Relaxed structures: In0.25Ga0.75As0.75Sb0.25/In0.0625Al0.625Ga0.3125As0.4375Sb0.5625 on InP(001)

Each layer is strained to the substrate's lattice, and an alloy is one quasirandom cell.

A superlattice of the two layers (Al14As28Ga29In5Sb20), relaxed in r2SCAN:
96
Lattice="8.3226 0 0 0 8.3226 0 0 0 35.6684" pbc="T T T"
Ga 4.233 0.005 0.573
Ga 8.23 0.075 0.746
Ga 0.033 4.089 0.746
Ga 4.123 4.154 0.65
As 6.205 4.156 2.031
Sb 2.145 0.002 2.137
As 6.159 0.003 2.109
As 2.112 4.147 2.133
Ga 6.126 2.12 3.451
Ga 6.15 6.196 3.479
Ga 2.202 2.172 3.59
Ga 2.176 6.138 3.608
Sb 8.285 2.053 4.946
As 4.205 2.198 4.991
As 4.201 6.099 5.024
Sb 8.284 6.282 5.036
In 4.241 0.01 6.447
Ga 8.208 0.051 6.596
Ga 4.198 4.114 6.557
In 0.002 4.122 6.743
Sb 2.012 0.074 8.097
As 6.284 0.098 8.103
As 2.23 4.063 8.119
As 6.116 4.065 8.111
Ga 6.225 2.1 9.578
In 6.23 6.23 9.574
Ga 2.109 2.154 9.674
In 2.1 6.149 9.698
As 4.202 2.091 11.037
As 8.29 2.133 11.029
As 4.21 6.226 11.211
As 8.28 6.195 11.201
Ga 4.244 0.038 12.437
Ga 8.228 0.035 12.436
Ga 4.206 4.121 12.511
Ga 8.282 4.126 12.564
Sb 2.088 0.019 13.9
As 6.218 0.021 13.9
As 2.116 4.137 13.874
As 6.211 4.134 13.973
Ga 6.17 2.055 15.343
Ga 2.171 6.13 15.33
Ga 6.156 6.259 15.314
Ga 2.153 2.187 15.359
As 4.15 2.074 16.785
Sb 0.012 6.233 16.831
As 4.154 6.242 16.801
Sb 0.012 2.091 16.863
Al 4.061 0.02 18.204
Al 4.175 4.139 18.153
Ga 8.293 4.17 18.417
Al 0.142 8.316 18.441
As 2.17 0.015 19.833
Sb 6.193 0.015 19.777
Sb 6.16 4.134 19.89
Sb 2.143 4.154 19.853
Ga 2.197 6.349 21.317
Ga 2.125 1.984 21.375
Ga 6.213 2.027 21.448
Al 6.106 6.282 21.379
As 0.017 1.998 22.783
As 4.154 2.029 22.843
Sb 0.002 6.291 22.796
As 4.152 6.305 22.836
Ga 4.164 4.168 24.125
Al 8.309 4.03 24.164
Al 4.166 0.004 24.301
Al 8.309 0.095 24.373
Sb 2.094 4.215 25.688
As 2.1 8.291 25.671
As 6.212 0.05 25.757
Sb 6.215 4.13 25.777
Al 2.082 6.372 27.186
Al 6.239 6.381 27.218
In 2.17 1.998 27.32
Al 6.133 1.959 27.335
Sb 0.02 6.325 28.828
Sb 4.143 6.3 28.827
As 4.241 2 28.904
Sb 8.249 2.029 28.924
Al 4.171 4.045 30.245
Al 4.088 0.094 30.449
Ga 8.321 4.198 30.365
Al 0.11 8.315 30.572
Sb 2.113 4.135 31.903
Sb 6.213 4.146 31.899
As 2.134 0.046 31.984
Sb 6.221 0.022 32.009
Ga 2.19 6.322 33.39
Ga 2.077 2.022 33.511
Al 6.113 6.208 33.498
Ga 6.261 2.12 33.566
As 4.162 2.095 34.902
Sb 0.018 6.246 34.906
As 4.133 6.229 34.912
As 0.007 2.077 34.963
